Relaxed surfaces of HfTi3C3N (R3m)

Miller indices refer to the conventional cell with roughly a = 3.1 Å, c = 30.2 Å. A slab's termination, or an adsorbate's site, needn't be the most stable one. Unless it was free, the lattice is the bulk crystal's, which may come from another functional.

A (01-18) slab with H added as an adsorbate (C24HHf8N8Ti24), relaxed in r2SCAN with the first 32 atoms held:
65
Lattice="6.224 0 0 0 12.3884 0 0 0 21.6981" pbc="T T F"
C 1.556 7.701 6.225
C 4.668 7.701 6.225
C 1.556 1.502 6.3
C 4.668 1.502 6.3
C 1.556 4.587 6.271
C 4.668 4.587 6.271
N 1.556 10.883 6.329
N 4.668 10.883 6.329
Ti 0 3.041 6.405
Ti 3.112 3.041 6.405
Ti 0 6.094 6.363
Ti 3.112 6.094 6.363
Hf 0 9.304 6.351
Hf 3.112 9.304 6.351
Ti 0 0.033 6.454
Ti 3.112 0.033 6.454
Ti 1.556 4.544 8.445
Ti 4.668 4.544 8.445
Ti 1.556 1.527 8.502
Ti 4.668 1.527 8.502
C 0 3.038 8.475
C 3.112 3.038 8.475
C 0 6.113 8.459
C 3.112 6.113 8.459
Hf 1.556 7.685 8.476
Hf 4.668 7.685 8.476
N 0 9.316 8.535
N 3.112 9.316 8.535
C 0 12.346 8.487
C 3.112 12.346 8.487
Ti 1.556 10.896 8.558
Ti 4.668 10.896 8.558
Ti 0 2.999 10.646
Ti 3.112 3.004 10.633
C 1.555 1.496 10.684
C 4.669 1.496 10.684
C 1.556 4.541 10.711
C 4.668 4.541 10.711
Hf 0 6.098 10.675
Hf 3.112 6.098 10.677
N 1.557 7.759 10.736
N 4.667 7.759 10.736
Ti 3.112 9.347 10.663
Ti 0 9.354 10.678
C 1.553 10.812 10.684
C 4.671 10.812 10.684
Ti 0 12.374 10.659
Ti 3.112 12.368 10.651
Ti 1.59 1.475 12.735
Ti 4.634 1.475 12.735
Ti 1.553 7.793 12.726
Ti 4.671 7.793 12.726
Ti 1.591 10.794 12.732
Ti 4.633 10.794 12.732
C 0 9.235 12.841
C 3.112 2.965 12.942
Hf 1.553 4.562 12.894
Hf 4.671 4.562 12.894
N 0 6.223 12.912
N 3.112 6.222 12.915
C 3.112 9.247 12.857
C 0 12.297 12.927
C 3.112 12.313 12.859
C 0 2.979 12.953
H 0 0.303 13.977

A (01-18) slab with H added as an adsorbate (C24HHf8N8Ti24), relaxed in r2SCAN with the first 32 atoms held:
65
Lattice="6.224 0 0 0 12.3884 0 0 0 21.6981" pbc="T T F"
C 0 2.965 6.269
C 3.112 2.965 6.269
Hf 1.556 4.546 6.338
Hf 4.668 4.546 6.338
N 0 6.215 6.29
N 3.112 6.215 6.29
C 0 9.23 6.327
C 3.112 9.23 6.327
C 0 12.306 6.32
C 3.112 12.306 6.32
Ti 1.556 1.448 6.448
Ti 4.668 1.448 6.448
Ti 1.556 7.778 6.448
Ti 4.668 7.778 6.448
Ti 1.556 10.823 6.434
Ti 4.668 10.823 6.434
Ti 0 9.333 8.445
Ti 3.112 9.333 8.445
C 1.556 1.475 8.527
C 4.668 1.475 8.527
C 1.556 4.549 8.544
C 4.668 4.549 8.544
Hf 0 6.122 8.526
Hf 3.112 6.122 8.526
N 1.556 7.752 8.468
N 4.668 7.752 8.468
C 1.556 10.783 8.515
C 4.668 10.783 8.515
Ti 0 12.352 8.501
Ti 3.112 12.352 8.501
Ti 0 2.981 8.558
Ti 3.112 2.981 8.558
Ti 1.556 10.876 10.633
Ti 4.668 10.878 10.633
Ti 1.556 1.502 10.659
Ti 4.668 1.496 10.651
C 0.001 3.025 10.71
C 3.111 3.025 10.711
Ti 1.556 4.531 10.715
Ti 4.668 4.541 10.709
Hf 1.556 7.697 10.723
Hf 4.668 7.705 10.705
C 0 12.334 10.695
C 3.112 12.334 10.695
C 0.002 6.11 10.776
C 3.11 6.11 10.776
N -0.001 9.319 10.752
N 3.113 9.319 10.752
Ti 0.006 0.019 12.73
Ti 3.106 0.019 12.73
Ti 3.145 3.003 12.754
Ti 6.191 3.003 12.754
Ti 3.145 6.117 12.829
Ti 6.191 6.117 12.829
C 1.556 1.481 12.879
C 4.668 1.5 12.871
C 4.668 4.572 12.912
Hf 0.001 9.306 12.885
Hf 3.111 9.306 12.885
N 1.556 10.888 12.887
N 4.668 10.887 12.893
C 1.556 4.58 12.982
C 1.556 7.7 12.988
C 4.668 7.685 12.996
H 1.555 4.206 14.039

A (01-18) slab with NH2 added as an adsorbate (C24H2Hf8N9Ti24), relaxed in r2SCAN with the first 32 atoms held:
67
Lattice="6.224 0 0 0 12.3884 0 0 0 21.6981" pbc="T T F"
C 0 2.965 6.269
C 3.112 2.965 6.269
Hf 1.556 4.546 6.338
Hf 4.668 4.546 6.338
N 0 6.215 6.29
N 3.112 6.215 6.29
C 0 9.23 6.327
C 3.112 9.23 6.327
C 0 12.306 6.32
C 3.112 12.306 6.32
Ti 1.556 1.448 6.448
Ti 4.668 1.448 6.448
Ti 1.556 7.778 6.448
Ti 4.668 7.778 6.448
Ti 1.556 10.823 6.434
Ti 4.668 10.823 6.434
Ti 0 9.333 8.445
Ti 3.112 9.333 8.445
C 1.556 1.475 8.527
C 4.668 1.475 8.527
C 1.556 4.549 8.544
C 4.668 4.549 8.544
Hf 0 6.122 8.526
Hf 3.112 6.122 8.526
N 1.556 7.752 8.468
N 4.668 7.752 8.468
C 1.556 10.783 8.515
C 4.668 10.783 8.515
Ti 0 12.352 8.501
Ti 3.112 12.352 8.501
Ti 0 2.981 8.558
Ti 3.112 2.981 8.558
Ti 1.556 1.501 10.648
Ti 4.668 1.495 10.654
C 0.001 3.02 10.696
C 3.111 3.02 10.696
Ti 1.556 4.525 10.696
Ti 4.668 4.535 10.715
Ti 4.668 10.838 10.656
Ti 1.556 10.863 10.68
C 3.117 12.329 10.682
C 6.219 12.329 10.682
C 3.118 6.112 10.757
C 6.218 6.112 10.757
Hf 1.556 7.727 10.758
Hf 4.668 7.725 10.781
N 3.114 9.311 10.775
N 6.222 9.311 10.775
Ti 0.003 0.015 12.708
Ti 3.109 0.015 12.708
N 1.556 10.943 12.74
Ti 3.113 3.014 12.761
Ti 6.223 3.014 12.761
Ti 0.017 6.054 12.828
Ti 3.095 6.054 12.828
C 1.556 1.487 12.867
C 4.668 1.487 12.863
C 4.668 4.544 12.892
C 1.556 4.553 12.901
C 1.556 7.559 12.914
N 4.668 10.849 12.931
C 4.668 7.691 13.041
Hf 0.038 9.277 13.106
Hf 3.074 9.277 13.106
N 1.556 9.414 14.847
H 1.556 10.273 15.392
H 1.556 8.636 15.5

A (01-18) slab with NH2 added as an adsorbate (C24H2Hf8N9Ti24), relaxed in r2SCAN with the first 32 atoms held:
67
Lattice="6.224 0 0 0 12.3884 0 0 0 21.6981" pbc="T T F"
C 1.556 7.701 6.225
C 4.668 7.701 6.225
C 1.556 1.502 6.3
C 4.668 1.502 6.3
C 1.556 4.587 6.271
C 4.668 4.587 6.271
N 1.556 10.883 6.329
N 4.668 10.883 6.329
Ti 0 3.041 6.405
Ti 3.112 3.041 6.405
Ti 0 6.094 6.363
Ti 3.112 6.094 6.363
Hf 0 9.304 6.351
Hf 3.112 9.304 6.351
Ti 0 0.033 6.454
Ti 3.112 0.033 6.454
Ti 1.556 4.544 8.445
Ti 4.668 4.544 8.445
Ti 1.556 1.527 8.502
Ti 4.668 1.527 8.502
C 0 3.038 8.475
C 3.112 3.038 8.475
C 0 6.113 8.459
C 3.112 6.113 8.459
Hf 1.556 7.685 8.476
Hf 4.668 7.685 8.476
N 0 9.316 8.535
N 3.112 9.316 8.535
C 0 12.346 8.487
C 3.112 12.346 8.487
Ti 1.556 10.896 8.558
Ti 4.668 10.896 8.558
Ti 0 12.377 10.636
Ti 3.112 12.383 10.649
C 1.563 1.499 10.665
C 4.661 1.499 10.665
Ti 0 3.005 10.687
Ti 3.112 3.011 10.662
C 1.558 4.54 10.74
C 4.666 4.54 10.74
Hf 0 6.07 10.705
Hf 3.112 6.067 10.717
N 1.561 7.774 10.723
N 4.663 7.774 10.723
Ti 0 9.372 10.66
Ti 3.112 9.369 10.681
C 1.557 10.819 10.666
C 4.667 10.819 10.666
Ti 1.55 1.455 12.732
Ti 4.674 1.455 12.732
Ti 1.532 7.824 12.705
Ti 4.691 7.824 12.705
Ti 1.555 10.847 12.731
Ti 4.669 10.847 12.731
C 0 2.888 12.824
N 0 6.373 12.815
C 0 9.275 12.825
C 3.112 9.267 12.818
C 3.112 12.312 12.846
N 3.112 6.203 12.938
C 0 12.318 12.857
C 3.112 2.99 13.002
Hf 1.523 4.561 13.073
Hf 4.701 4.561 13.073
N 0 4.691 14.81
H -0.001 3.903 15.45
H 0 5.543 15.364

A (01-18) slab with NH2 added as an adsorbate (C24H2Hf8N9Ti24), relaxed in r2SCAN with the first 32 atoms held:
67
Lattice="6.224 0 0 0 12.3884 0 0 0 21.6981" pbc="T T F"
C 0 2.965 6.269
C 3.112 2.965 6.269
Hf 1.556 4.546 6.338
Hf 4.668 4.546 6.338
N 0 6.215 6.29
N 3.112 6.215 6.29
C 0 9.23 6.327
C 3.112 9.23 6.327
C 0 12.306 6.32
C 3.112 12.306 6.32
Ti 1.556 1.448 6.448
Ti 4.668 1.448 6.448
Ti 1.556 7.778 6.448
Ti 4.668 7.778 6.448
Ti 1.556 10.823 6.434
Ti 4.668 10.823 6.434
Ti 0 9.333 8.445
Ti 3.112 9.333 8.445
C 1.556 1.475 8.527
C 4.668 1.475 8.527
C 1.556 4.549 8.544
C 4.668 4.549 8.544
Hf 0 6.122 8.526
Hf 3.112 6.122 8.526
N 1.556 7.752 8.468
N 4.668 7.752 8.468
C 1.556 10.783 8.515
C 4.668 10.783 8.515
Ti 0 12.352 8.501
Ti 3.112 12.352 8.501
Ti 0 2.981 8.558
Ti 3.112 2.981 8.558
Ti 1.558 1.496 10.657
Ti 4.667 1.494 10.657
C 0 3.019 10.7
C 3.112 3.02 10.7
Ti 1.556 4.532 10.712
Ti 4.667 4.531 10.71
N 6.223 9.31 10.659
Ti 1.536 10.849 10.66
Ti 4.692 10.846 10.656
C 0 12.323 10.687
C 3.113 12.324 10.687
C 0 6.114 10.766
C 3.111 6.116 10.757
Hf 1.533 7.722 10.76
Hf 4.689 7.721 10.759
N 3.113 9.306 10.766
Ti 0.002 0.001 12.72
Ti 3.111 0.004 12.717
Ti 0 3.01 12.765
Ti 3.112 3.016 12.765
Ti 3.116 6.08 12.838
Ti 6.223 6.055 12.84
N 1.558 10.875 12.838
C 1.557 1.482 12.868
C 4.668 1.483 12.868
C 1.554 4.558 12.901
C 4.667 4.559 12.901
Hf 3.112 9.284 12.914
N 4.673 10.87 12.861
C 1.559 7.662 12.996
C 4.65 7.652 12.983
Hf -0.001 9.28 13.302
N 6.212 9.493 15.337
H 5.979 10.324 15.864
H 0.19 8.752 15.994
